Relaxed structures: Si0.0625Ge0.9375/Si0.625Ge0.3125Sn0.0625 on Si0.375Ge0.625(001)

Each layer is strained to the substrate's lattice, and an alloy is one quasirandom cell.

A superlattice of the two layers (Ge59Si34Sn3), relaxed in r2SCAN:
96
Lattice="7.8743 0 0 0 7.8743 0 0 0 33.7189" pbc="T T T"
Ge 0.026 3.968 0.677
Ge 3.918 3.958 0.716
Ge 0.058 7.849 0.708
Ge 3.886 7.86 0.734
Ge 5.916 0.003 2.104
Ge 5.919 3.94 2.106
Ge 1.961 3.973 2.154
Si 1.965 7.846 2.157
Ge 1.963 1.945 3.519
Ge 5.916 1.97 3.537
Ge 5.916 5.909 3.542
Ge 1.965 5.936 3.582
Ge 0.006 1.966 4.971
Ge 3.936 1.967 4.957
Ge 3.95 5.911 4.98
Ge 7.867 5.912 5.002
Ge 3.944 0.007 6.402
Ge 7.871 0.013 6.42
Ge 0.001 3.928 6.415
Ge 3.94 3.933 6.398
Ge 1.976 0.007 7.834
Ge 5.901 0.011 7.842
Ge 1.977 3.931 7.837
Ge 5.901 3.929 7.844
Ge 1.997 1.967 9.281
Ge 5.878 1.965 9.288
Ge 1.97 5.908 9.256
Ge 5.906 5.912 9.264
Ge 0.001 1.963 10.686
Si 3.937 1.962 10.682
Ge 0.005 5.911 10.694
Ge 3.934 5.914 10.689
Ge 0.022 0.006 12.135
Ge 3.914 0.035 12.106
Ge 3.938 3.904 12.071
Ge 7.871 3.93 12.11
Si 1.975 0.018 13.514
Ge 5.898 0.005 13.54
Ge 1.981 3.916 13.512
Ge 5.89 3.929 13.525
Ge 1.975 1.939 14.948
Ge 1.982 5.931 14.872
Ge 5.896 1.973 14.972
Ge 5.889 5.897 14.957
Ge 0.037 5.881 16.322
Ge 0.004 1.986 16.385
Ge 3.931 1.959 16.419
Ge 3.895 5.906 16.365
Si 0.032 3.959 17.74
Si 3.905 3.958 17.758
Ge 0.002 7.845 17.766
Si 3.931 7.843 17.773
Ge 5.912 4.054 19.058
Si 5.878 7.754 19.073
Ge 1.961 3.939 19.189
Ge 1.994 7.868 19.204
Sn 5.898 1.942 20.541
Si 5.907 5.932 20.529
Si 1.972 1.966 20.59
Si 1.961 5.904 20.585
Si 3.946 5.907 21.878
Si 7.859 5.937 21.907
Si 0.106 1.934 21.995
Si 3.827 1.965 22.015
Ge 7.858 3.947 23.296
Si 3.944 3.975 23.25
Si 3.918 7.831 23.274
Si 0.014 7.86 23.321
Si 5.878 0.009 24.618
Si 5.848 3.923 24.634
Si 1.99 7.817 24.645
Ge 2.018 3.995 24.666
Ge 2.088 1.933 25.992
Si 5.776 1.964 25.952
Si 1.98 5.937 26.045
Ge 5.892 5.905 26.014
Sn 7.834 1.984 27.443
Ge 0.038 5.888 27.42
Ge 3.899 5.919 27.447
Si 3.972 1.955 27.462
Si 3.954 0.005 28.836
Si 3.927 3.932 28.799
Si 0.02 4.047 28.907
Ge 7.864 7.767 28.936
Ge 5.883 4.074 30.183
Si 5.858 7.744 30.209
Ge 1.999 3.949 30.269
Ge 2.024 7.871 30.298
Si 1.98 1.978 31.675
Sn 5.906 1.951 31.653
Si 2.005 5.904 31.678
Si 5.87 5.933 31.677
Si 0.009 5.918 32.973
Si 3.93 5.91 33.04
Si 0.124 1.965 33.091
Si 3.824 1.972 33.109
